Relaxed point defects in Ag2CdSiS4 (Pc)

Each is one defect in a periodic cell, named by the atoms that it adds and removes. Nearby atoms may have rearranged, and its site needn't be the most stable one. Unless it was free, the lattice is the bulk crystal's, which may come from another functional.

Cd in place of one S atom (Ag12Cd7S23Si6, charge +1, atomic moments summing to 0.5 μB), relaxed in r2SCAN:
48
Lattice="-6.5923 6.8159 -0.0042 -6.6496 0 -7.9522 -6.535 -6.8159 7.9437" pbc="T T T"
Cd -9.967 2.156 -5.993
Ag -13.363 4.732 -5.901
Si -13.227 1.186 -4.07
S -5.862 -0.742 -3.967
Si -6.646 1.232 -4.018
Ag -9.91 5.885 -3.989
S -8.792 1.212 -3.926
Ag -9.948 -1.042 -3.779
S -6.016 2.323 -2.282
Ag -10.169 2.564 -2.335
Cd -13.307 -2.196 -2.162
S -12.579 2.122 -2.235
Ag -16.65 1.834 -2.078
Cd -6.62 4.835 -2.084
Cd -6.678 -2.213 -2.049
S -9.2 -2.53 -1.887
S -9.153 4.727 -1.775
Cd -8.989 0.938 -0.313
Ag -13.166 -5.812 -0.059
Si -9.907 -1.509 -0.144
S -12.038 -1.436 -0.097
Si -16.469 -1.294 -0.051
S -15.648 0.667 -0.099
Ag -6.094 1.2 -0.076
S -5.47 -1.256 0.004
Si -3.323 -1.174 0.007
S -2.546 0.809 -0.033
Ag -13.073 0.877 0.035
S -5.42 5.537 0.017
S -9.264 -2.347 1.707
S -15.816 -2.218 1.767
S -2.607 -2.046 1.809
Cd -9.954 -4.818 1.863
Cd -9.921 2.368 1.916
Ag -13.331 -2.189 1.952
Ag -6.804 -2.203 2.008
S -12.457 2.216 2.115
S -12.502 -4.633 2.152
S -5.869 2.282 2.187
S -12.393 -0.753 3.804
S -5.794 -0.787 3.844
S -8.698 1.144 3.78
Si -13.161 1.232 3.885
S -8.697 -5.483 3.964
Ag -9.859 -1.11 3.988
S -5.862 -4.635 5.666
Ag -10.105 -4.751 6.022
S -9.176 -2.321 6.138

Cd in place of one S atom (Ag12Cd7S23Si6, charge +3, atomic moments summing to 0.5 μB), loosely relaxed in r2SCAN:
48
Lattice="-6.5923 6.8159 -0.0042 -6.6496 0 -7.9522 -6.535 -6.8159 7.9437" pbc="T T T"
S -12.172 5.569 -7.817
Cd -9.987 2.159 -6.054
Ag -13.501 4.634 -5.842
S -12.512 2.256 -5.723
S -5.845 -0.678 -4.094
Si -13.243 1.221 -4.003
S -8.833 1.299 -3.967
Ag -9.926 -0.974 -3.908
S -12.463 -0.756 -3.947
Ag -9.925 5.937 -3.699
Si -6.9 0.951 -3.257
S -5.637 2.696 -3.179
Cd -6.627 -2.218 -2.213
S -12.651 2.142 -2.171
Ag -16.642 2.167 -2.165
Cd -13.458 -2.047 -2.041
Ag -10.196 2.069 -1.977
S -9.176 -2.293 -1.87
Ag -3.718 1.848 -1.845
Cd -6.772 4.588 -1.823
S -9.256 4.47 -1.747
S -15.698 0.557 -0.381
S -5.482 -1.359 -0.106
Si -9.875 -1.329 -0.128
Ag -13.086 0.689 -0.102
S -9.16 0.666 -0.125
Si -16.576 -1.357 0.034
Si -3.361 -1.321 0.008
S -2.6 0.686 -0.024
S -11.999 -1.622 0.083
Ag -6.734 0.684 0.508
Cd -8.86 -4.797 1.544
S -9.073 -2.268 1.67
Cd -9.95 2.135 1.78
S -9.312 4.581 1.811
S -15.927 -2.16 1.891
Ag -13.617 -1.41 2.003
Ag -6.495 -2.099 2.067
S -12.531 2.164 2.062
Cd -11.175 -2.7 2.918
S -8.726 1.215 3.802
S -8.717 -5.433 3.943
Si -13.179 1.377 3.94
S -12.473 -0.653 4.119
Ag -9.99 -0.686 4.755
S -5.86 -4.427 5.653
S -9.273 -2.499 6.293
Ag -6.717 -6.051 7.313

Cd in place of one S atom (Ag12Cd7S23Si6, charge -1, atomic moments summing to 0.6 μB), loosely relaxed in r2SCAN:
48
Lattice="-6.5923 6.8159 -0.0042 -6.6496 0 -7.9522 -6.535 -6.8159 7.9437" pbc="T T T"
Ag -13.392 4.909 -5.842
Cd -10.447 2.025 -5.62
Ag -8.662 0.012 -4.429
S -5.311 -0.955 -3.97
S -12.497 -0.543 -3.958
Si -6.382 0.911 -3.974
Si -13.51 1.342 -4.007
Ag -9.313 5.549 -3.924
Cd -8.548 2.777 -3.732
Ag -10.556 1.184 -2.768
S -5.807 2.086 -2.193
S -12.808 2.277 -2.209
Cd -6.614 4.615 -2.248
Cd -13.261 -2.079 -2.068
Cd -6.661 -2.021 -2.075
S -9.242 -2.13 -1.905
Ag -16.723 2.265 -1.934
S -9.133 4.572 -1.449
S -9.385 0.845 -0.326
Si -16.548 -1.261 -0.151
Si -9.94 -1.227 -0.116
S -15.744 0.717 -0.146
Ag -6.82 0.983 -0.1
S -5.501 5.51 -0.135
Ag -13.172 0.88 0.031
S -12.068 -1.419 0.094
S -5.481 -1.207 0.057
Si -3.341 -1.128 0.161
S -2.693 0.911 0.2
Ag -13.4 -6.055 0.484
S -15.907 -2.361 1.541
S -9.128 -2.149 1.647
Cd -9.771 -4.64 1.844
Cd -9.921 2.276 1.75
S -2.736 -2.017 2.019
S -12.496 2.298 2.098
S -6.297 2.296 2.109
Ag -6.626 -2.056 2.166
S -12.268 -4.684 2.267
Ag -13.482 -2.376 2.309
S -12.312 -0.643 3.813
S -8.659 -5.578 3.925
Ag -9.801 -1.082 3.866
Si -13.115 1.33 3.911
S -8.976 1.311 3.906
S -5.959 -4.559 5.738
Ag -9.838 -4.694 6.031
S -9.172 -2.212 6.02

Cd in place of one S atom (Ag12Cd7S23Si6, charge -3, atomic moments summing to 0.6 μB), loosely relaxed in r2SCAN:
48
Lattice="-6.5923 6.8159 -0.0042 -6.6496 0 -7.9522 -6.535 -6.8159 7.9437" pbc="T T T"
Ag -13.41 4.864 -5.811
Cd -10.414 1.893 -5.589
S -11.611 5.932 -4.225
Ag -8.504 0.058 -4.149
Si -6.196 0.91 -4.04
Si -13.56 1.441 -4.021
S -12.625 -0.477 -3.865
Cd -8.533 2.81 -3.646
Ag -9.12 5.513 -3.587
Ag -10.596 1.218 -2.733
Cd -6.618 4.558 -2.486
Cd -6.919 -1.663 -2.331
S -12.848 2.519 -2.313
S -5.634 2.029 -2.248
Cd -13.266 -2.069 -1.955
S -9.632 -2.216 -1.857
Ag -16.8 2.099 -1.801
S -9.031 4.242 -0.944
S -9.467 0.785 -0.277
Ag -6.888 0.838 -0.263
S -5.529 5.379 -0.277
Si -16.57 -1.421 -0.228
S -15.713 0.557 -0.178
Si -10.146 -1.264 -0.082
Ag -13.109 1.163 -0.123
S -5.464 -1.297 -0.016
S -12.272 -1.266 0.232
S -2.623 0.795 0.246
Si -3.354 -1.226 0.344
Ag -13.282 -6.142 0.442
S -15.884 -2.553 1.38
S -9.201 -2.212 1.6
Cd -9.941 2.435 1.702
Cd -9.766 -4.736 1.754
S -6.288 2.255 2.044
Ag -6.739 -1.8 2.113
S -12.535 2.508 2.083
S -12.242 -4.61 2.176
S -2.832 -1.883 2.329
Ag -13.572 -2.34 2.546
S -12.122 -0.462 3.726
S -8.594 -5.621 3.844
Ag -9.63 -1.069 3.793
Si -13.058 1.4 3.838
S -9.019 1.421 3.886
S -6.023 -4.541 5.733
S -9.184 -2.296 5.906
Ag -9.654 -4.84 6.033

Cd in place of one Ag atom (Ag11Cd7S24Si6, charge +1), loosely relaxed in r2SCAN:
48
Lattice="-6.5923 6.8159 -0.0042 -6.6496 0 -7.9522 -6.535 -6.8159 7.9437" pbc="T T T"
Cd -10.018 2.145 -6.135
Ag -13.393 4.709 -5.933
Ag -9.898 -1.071 -3.955
S -5.859 -0.717 -4.044
Si -13.208 1.249 -4.037
S -8.791 1.25 -4.049
Si -6.622 1.27 -4.012
Ag -9.893 5.825 -3.981
S -12.509 2.241 -2.229
S -6.001 2.24 -2.216
Cd -13.298 -2.126 -2.101
Cd -6.679 -2.08 -2.073
Cd -6.62 4.727 -2.102
Cd -9.98 2.122 -1.991
Ag -16.692 2.102 -1.927
S -9.205 -2.268 -1.802
S -9.207 4.565 -1.811
S -15.712 0.72 -0.059
S -2.517 0.691 -0.071
Ag -13.141 -5.79 -0.005
Si -16.502 -1.26 -0.044
S -12.053 -1.277 -0.044
Si -9.931 -1.286 -0.047
S -5.458 -1.298 0.009
Si -3.332 -1.271 -0.009
S -9.138 0.732 -0.041
Ag -13.176 1.006 0.044
Ag -6.555 1.01 0.017
S -5.451 5.543 -0.007
S -15.829 -2.23 1.742
S -9.254 -2.209 1.748
S -9.222 4.564 1.743
Cd -9.945 -4.69 1.893
Ag -13.349 -2.117 2.001
Ag -6.775 -2.131 2.045
Cd -9.957 2.12 1.979
S -12.491 -4.555 2.173
S -12.488 2.263 2.167
S -5.891 2.262 2.165
S -12.392 -0.712 3.868
S -5.781 -0.725 3.901
Si -13.187 1.267 3.928
S -8.727 -5.52 3.962
Ag -9.842 -0.995 4.018
S -8.684 1.284 3.997
S -5.914 -4.576 5.712
Ag -10.04 -4.706 6.02
S -9.176 -2.27 6.147

Cd in place of one Si atom (Ag12Cd7S24Si5, charge -2), loosely relaxed in r2SCAN:
48
Lattice="-6.5923 6.8159 -0.0042 -6.6496 0 -7.9522 -6.535 -6.8159 7.9437" pbc="T T T"
Cd -10.104 2.118 -6.046
Ag -13.446 4.676 -5.986
S -5.673 -1.067 -4.101
Si -13.283 1.23 -3.996
S -9.096 1.309 -3.985
Cd -6.603 1.253 -4.031
Ag -9.914 -1.019 -3.886
Ag -9.79 5.762 -3.903
S -12.68 2.16 -2.176
Cd -6.63 -2.143 -2.142
Cd -13.282 -2.106 -2.048
Cd -6.602 4.67 -1.991
Ag -16.656 2.109 -1.91
Ag -10.198 2.162 -1.945
S -5.822 2.342 -1.911
S -9.187 -2.282 -1.78
S -9.156 4.52 -1.737
Ag -13.184 -5.701 -0.103
S -15.658 0.719 -0.065
S -9.128 0.731 -0.099
Si -9.881 -1.252 -0.046
S -5.44 -1.315 -0.024
Si -3.307 -1.278 -0.021
Si -16.488 -1.241 -0.041
S -12.003 -1.247 -0.043
S -18.601 -1.143 0.014
S -2.517 0.688 -0.012
Ag -6.586 0.98 0.03
Ag -13.143 0.993 0.077
S -15.805 -2.259 1.684
S -9.193 -2.196 1.74
Cd -9.973 -4.671 1.847
S -12.394 -4.387 1.835
S -9.269 4.576 1.78
Cd -9.909 2.115 1.858
Ag -13.341 -2.076 2.017
Ag -6.724 -2.11 1.996
S -12.455 2.263 2.147
S -5.99 2.201 2.19
S -8.709 -5.524 3.913
S -5.859 -0.754 3.918
S -12.426 -0.715 3.918
Si -13.178 1.273 3.896
Ag -9.889 -1.024 3.976
S -8.775 1.265 3.958
S -5.881 -4.54 5.643
Ag -9.915 -4.698 6.04
S -9.151 -2.217 6.123

Cd in place of one Si atom (Ag12Cd7S24Si5, charge -1, atomic moments summing to 0.8 μB), loosely relaxed in r2SCAN:
48
Lattice="-6.5923 6.8159 -0.0042 -6.6496 0 -7.9522 -6.535 -6.8159 7.9437" pbc="T T T"
Cd -10.103 2.146 -6.044
Ag -13.444 4.669 -5.989
S -5.662 -1.087 -4.108
Si -13.292 1.207 -4.003
Cd -6.627 1.211 -4.015
S -9.109 1.296 -3.975
Ag -9.923 -1.031 -3.895
Ag -9.773 5.761 -3.897
S -12.662 2.145 -2.189
Cd -6.641 -2.169 -2.145
Cd -13.299 -2.102 -2.053
Cd -6.598 4.677 -1.977
Ag -16.656 2.106 -1.92
Ag -10.192 2.148 -1.931
S -5.807 2.33 -1.921
S -9.188 -2.284 -1.791
S -9.154 4.525 -1.733
Ag -13.148 -5.667 -0.115
Si -9.877 -1.254 -0.055
S -12.002 -1.248 -0.051
S -15.668 0.732 -0.058
S -9.114 0.736 -0.105
S -5.439 -1.293 -0.048
Si -3.305 -1.262 -0.02
Si -16.484 -1.234 -0.033
S -18.608 -1.135 0.04
S -2.498 0.707 0.008
Ag -6.583 1.002 0.035
Ag -13.149 0.992 0.067
S -15.799 -2.247 1.698
S -9.189 -2.184 1.736
Cd -9.978 -4.645 1.847
S -9.267 4.586 1.783
S -12.415 -4.386 1.868
Cd -9.917 2.116 1.861
Ag -13.325 -2.062 1.99
Ag -6.714 -2.12 1.966
S -12.462 2.253 2.15
S -5.985 2.203 2.188
S -8.721 -5.513 3.92
S -5.863 -0.771 3.902
S -12.436 -0.725 3.925
Si -13.185 1.266 3.903
Ag -9.896 -1.025 3.978
S -8.777 1.261 3.953
S -5.882 -4.535 5.646
Ag -9.906 -4.72 6.045
S -9.169 -2.218 6.131

Si in place of one S atom (Ag12Cd6S23Si7, charge -2), loosely relaxed in r2SCAN:
48
Lattice="-6.5923 6.8159 -0.0042 -6.6496 0 -7.9522 -6.535 -6.8159 7.9437" pbc="T T T"
Cd -10.011 2.084 -6.12
Ag -13.361 4.691 -5.88
S -12.5 2.244 -5.706
Si -6.609 1.343 -4.188
S -8.742 1.361 -4.09
S -12.442 -0.686 -3.994
S -5.948 -0.678 -3.968
Si -13.233 1.318 -3.892
Ag -10.031 5.833 -3.771
Ag -9.871 -0.957 -3.72
S -5.903 2.333 -2.451
S -12.692 2.545 -2.298
Cd -13.259 -2.134 -2.065
Cd -6.671 4.734 -2.148
Ag -16.672 1.897 -1.912
Ag -10.291 2.073 -1.874
S -9.292 -2.49 -1.763
Cd -7.296 -0.738 -1.761
S -9.154 4.533 -1.775
Si -9.081 0.706 -0.326
Ag -13.196 -5.899 -0.127
Si -9.99 -1.357 -0.061
S -15.581 0.583 -0.077
S -2.56 0.703 -0.116
Ag -12.442 1.234 -0.136
S -5.371 -1.501 -0.044
Si -16.488 -1.316 -0.04
S -12.157 -1.317 0.042
Si -3.286 -1.311 0.006
S -5.445 5.459 -0.022
Ag -6.805 0.648 0.611
S -9.282 -2.366 1.743
Cd -9.657 2.096 1.693
Cd -9.883 -4.81 1.798
S -15.912 -2.254 1.793
S -9.196 4.667 1.838
S -12.452 -4.6 1.951
Ag -6.789 -2.084 2.035
Ag -13.436 -2.173 2.057
S -12.37 2.312 2.203
S -12.338 -0.726 3.836
S -8.674 -5.609 3.892
Ag -9.755 -1.097 3.943
Si -13.126 1.257 3.859
S -8.713 1.22 3.954
S -5.907 -4.613 5.685
Ag -10.023 -4.78 5.908
S -9.159 -2.339 6.151

Si in place of one S atom (Ag12Cd6S23Si7, charge -1, atomic moments summing to 0.5 μB), loosely relaxed in r2SCAN:
48
Lattice="-6.5923 6.8159 -0.0042 -6.6496 0 -7.9522 -6.535 -6.8159 7.9437" pbc="T T T"
Cd -9.981 2.095 -6.001
Ag -13.318 4.652 -5.886
Si -6.612 1.32 -4.064
S -5.925 -0.698 -3.966
Si -13.24 1.3 -4.011
S -8.765 1.353 -3.916
Ag -9.907 -0.962 -3.772
Ag -9.983 5.818 -3.815
S -12.65 2.488 -2.372
S -5.889 2.297 -2.322
Cd -13.285 -2.147 -2.089
Cd -6.612 4.729 -2.115
Ag -16.633 1.801 -2.027
S -9.348 -2.505 -1.791
Cd -7.202 -1.124 -1.798
Ag -10.218 2.157 -1.757
S -9.116 4.575 -1.754
Si -9.002 0.647 -0.239
Ag -12.569 1.21 -0.213
Ag -13.152 -5.827 -0.102
Si -10.029 -1.398 -0.066
S -15.593 0.627 -0.068
S -5.328 -1.525 0.007
Si -16.479 -1.291 -0.022
S -12.178 -1.306 0.015
Si -3.236 -1.278 0.033
S -2.523 0.733 -0.024
S -5.432 5.519 0.004
Ag -6.625 0.717 0.236
Cd -9.917 2.197 1.59
Cd -9.914 -4.795 1.83
S -9.339 -2.322 1.762
S -15.891 -2.239 1.807
S -9.162 4.657 1.848
Ag -6.868 -2.034 2.029
S -12.487 -4.596 2.071
Ag -13.416 -2.172 2.06
S -5.855 2.192 2.119
S -12.492 2.311 2.16
S -12.358 -0.72 3.84
S -8.721 1.288 3.77
S -8.703 -5.573 3.931
S -5.815 -0.701 3.927
Si -13.16 1.257 3.872
Ag -9.788 -0.993 4.033
S -5.878 -4.602 5.668
Ag -9.986 -4.777 5.991
S -9.172 -2.314 6.159

Si in place of one Ag atom (Ag11Cd6S24Si7, charge +3), loosely relaxed in r2SCAN:
48
Lattice="-6.5923 6.8159 -0.0042 -6.6496 0 -7.9522 -6.535 -6.8159 7.9437" pbc="T T T"
Cd -9.993 2.088 -6.324
Ag -13.352 4.661 -5.943
Si -13.028 1.173 -4.151
Ag -9.934 5.796 -4.084
Ag -9.872 -1.045 -3.965
S -5.941 -0.711 -4.024
Si -6.575 1.306 -3.897
S -8.908 1.407 -3.844
S -12.093 2.199 -2.318
Cd -13.394 -2.142 -2.229
Si -9.922 2.163 -2.072
S -5.931 2.219 -2.115
Cd -6.465 4.696 -2.111
Cd -6.621 -2.141 -2.049
S -9.156 -2.286 -1.87
Ag -16.748 2.066 -1.895
S -9.265 4.241 -1.81
S -9.311 0.965 -0.312
S -12.094 -1.314 -0.21
Si -9.997 -1.251 -0.218
S -2.471 0.49 -0.159
S -5.506 -1.328 0.038
Si -16.522 -1.235 -0.028
S -15.748 0.764 0.008
Ag -6.674 0.978 -0.006
S -5.472 5.584 0.019
Ag -13.092 -5.724 0.069
Si -3.401 -1.407 0.051
Ag -13.325 0.698 0.557
S -15.814 -2.285 1.709
S -9.336 -1.942 1.68
S -9.197 4.529 1.788
Cd -9.976 -4.514 1.921
Ag -13.333 -2.041 1.933
Ag -6.9 -2.194 1.997
Cd -9.929 2.118 2.11
S -5.834 2.228 2.054
S -12.574 -4.507 2.261
S -12.46 2.289 2.252
S -5.731 -0.816 3.8
S -8.773 -5.548 3.939
S -12.416 -0.704 3.861
Si -13.224 1.275 3.982
Ag -9.886 -0.707 4.116
S -8.472 1.413 4.093
S -5.958 -4.577 5.763
Ag -9.914 -4.689 6.07
S -9.246 -2.209 6.117

Si in place of one Ag atom (Ag11Cd6S24Si7, charge +2, atomic moments summing to 0.7 μB), loosely relaxed in r2SCAN:
48
Lattice="-6.5923 6.8159 -0.0042 -6.6496 0 -7.9522 -6.535 -6.8159 7.9437" pbc="T T T"
Cd -10.044 2.112 -6.228
Ag -13.398 4.693 -5.948
S -5.885 -0.693 -4.07
Si -13.144 1.251 -4.124
Si -6.588 1.304 -3.971
Ag -9.885 5.755 -4.012
Ag -9.89 -0.966 -3.927
S -8.84 1.4 -3.936
S -12.313 2.268 -2.364
Cd -13.332 -2.119 -2.187
S -5.942 2.224 -2.177
Cd -6.659 -2.102 -2.111
Si -9.952 2.162 -2.056
Cd -6.56 4.692 -2.104
Ag -16.698 2.102 -1.923
S -9.18 -2.262 -1.838
S -9.23 4.391 -1.814
S -12.05 -1.329 -0.136
Si -9.938 -1.278 -0.104
S -2.497 0.592 -0.11
S -9.203 0.811 -0.142
Ag -13.115 -5.765 0.041
Si -16.51 -1.255 -0.042
S -5.483 -1.338 -0.007
Si -3.371 -1.34 0.023
S -15.73 0.736 -0.036
Ag -6.627 0.952 -0.04
S -5.458 5.558 -0.002
Ag -13.312 0.692 0.555
S -15.82 -2.271 1.719
S -9.283 -2.119 1.736
S -9.24 4.568 1.787
Cd -9.947 -4.626 1.921
Ag -13.338 -2.059 1.971
Ag -6.821 -2.118 2.023
Cd -9.948 2.12 2.006
S -5.903 2.243 2.044
S -12.521 -4.515 2.204
S -12.477 2.3 2.248
S -5.754 -0.73 3.841
S -12.402 -0.707 3.882
S -8.744 -5.57 3.969
Si -13.196 1.275 3.985
S -8.609 1.348 4.009
Ag -9.864 -0.862 4.063
S -5.929 -4.571 5.764
Ag -9.959 -4.687 6.046
S -9.196 -2.237 6.127

Si in place of one Cd atom (Ag12Cd5S24Si7, charge +2), loosely relaxed in r2SCAN:
48
Lattice="-6.5923 6.8159 -0.0042 -6.6496 0 -7.9522 -6.535 -6.8159 7.9437" pbc="T T T"
Cd -10.063 2.106 -6.087
Ag -13.439 4.701 -5.884
S -8.62 1.4 -4.071
Ag -9.858 -0.857 -3.972
S -5.811 -0.763 -4.014
Si -13.248 1.243 -4.021
Si -6.508 1.22 -3.939
Ag -9.867 5.849 -3.874
S -12.506 2.203 -2.252
Cd -13.279 -2.08 -2.153
S -5.889 2.274 -2.203
Cd -6.665 -2.166 -2.05
Cd -6.694 4.72 -2.046
S -9.243 -2.313 -1.884
Ag -9.976 2.016 -1.904
Ag -16.742 2.09 -1.947
S -9.221 4.532 -1.8
Si -9.976 -1.383 -0.132
S -2.505 0.736 -0.078
Ag -13.175 1.044 -0.073
Ag -13.148 -5.773 -0.002
S -12.088 -1.314 -0.038
S -5.453 -1.259 -0.013
Si -3.318 -1.261 -0.038
S -9.105 0.543 0.038
Ag -6.556 1.031 0.012
Si -16.559 -1.23 0.1
S -5.481 5.57 0.051
S -15.854 0.938 0.217
S -9.285 -2.552 1.709
S -15.813 -2.218 1.821
S -9.254 4.611 1.76
Ag -13.322 -2.246 1.946
Cd -9.872 2.134 1.903
Si -9.878 -4.666 1.956
Ag -6.745 -2.157 2.024
S -12.46 2.247 2.062
S -12.08 -4.632 2.176
S -5.935 2.266 2.174
S -8.884 -5.366 3.752
S -12.519 -0.73 3.843
Si -13.164 1.291 3.794
S -5.784 -0.727 3.85
Ag -9.944 -1.054 3.969
S -8.748 1.202 3.991
S -6.032 -4.581 5.621
Ag -9.947 -4.592 6.046
S -9.159 -2.055 6.232

Si in place of one Cd atom (Ag12Cd5S24Si7, charge +1, atomic moments summing to 0.6 μB), loosely relaxed in r2SCAN:
48
Lattice="-6.5923 6.8159 -0.0042 -6.6496 0 -7.9522 -6.535 -6.8159 7.9437" pbc="T T T"
S -12.103 5.64 -7.95
Cd -10.036 2.135 -6.062
Ag -13.378 4.71 -5.938
Ag -9.889 -0.971 -3.973
S -5.879 -0.698 -4.035
Si -13.244 1.234 -4.02
S -8.783 1.328 -3.986
Si -6.652 1.289 -3.999
Ag -9.919 5.966 -3.876
S -12.508 2.215 -2.26
S -5.94 2.267 -2.226
Cd -13.248 -2.112 -2.093
Cd -6.669 -2.142 -2.079
Cd -6.685 4.72 -2.051
S -9.236 -2.325 -1.856
Ag -16.69 2.056 -1.907
Ag -9.99 2.038 -1.815
S -9.232 4.573 -1.826
Si -9.946 -1.417 -0.074
Si -3.324 -1.237 -0.055
S -2.564 0.772 -0.111
Ag -13.076 1.011 -0.068
S -12.058 -1.345 0.014
S -5.459 -1.276 -0.014
Ag -6.543 1.033 -0.022
Ag -13.206 -5.724 0.069
Si -16.521 -1.192 0.058
S -9.089 0.525 0.068
S -15.687 0.867 0.123
S -9.254 -2.614 1.69
S -9.213 4.618 1.721
S -15.886 -2.171 1.829
Si -9.902 -4.781 1.937
Cd -9.848 2.142 1.91
Ag -13.409 -2.153 2.01
Ag -6.763 -2.152 2.017
S -12.401 2.252 2.093
S -12.452 -4.51 2.196
S -5.932 2.243 2.168
S -8.715 -5.375 3.715
Si -13.088 1.29 3.846
Ag -9.87 -1.119 3.922
S -5.811 -0.752 3.876
S -12.436 -0.731 3.863
S -8.738 1.189 3.993
S -5.956 -4.589 5.683
Ag -9.957 -4.629 5.893
S -9.136 -2.106 6.22
